Relaxed crystal structures

ZnGaAlO4 (Imma), relaxed in HSE06:
{"group": "Imma", "cell": {"a": 5.763, "b": 5.84, "c": 8.223}, "sites": [["Zn", "4e", 0, 0.25, 0.626], ["Ga", "4a", 0, 0, 0], ["Al", "4c", 0.25, 0.25, 0.25], ["O", "8h", 0, 0.0311, 0.2412], ["O", "8i", 0.2291, 0.25, 0.0179]]}

MgGaO(BO3) (Pnma), relaxed in HSE06:
{"group": "Pnma", "cell": {"a": 9.222, "b": 3.07, "c": 9.291}, "sites": [["Mg", "4c", 0.1026, 0.25, 0.1846], ["Ga", "4c", 0.1152, 0.25, 0.5677], ["B", "4c", 0.1664, 0.25, 0.8697], ["O", "4c", 0.0075, 0.25, 0.3853], ["O", "4c", 0.0223, 0.25, 0.87], ["O", "4c", 0.2442, 0.25, -0.0009], ["O", "4c", 0.242, 0.25, 0.7396]]}
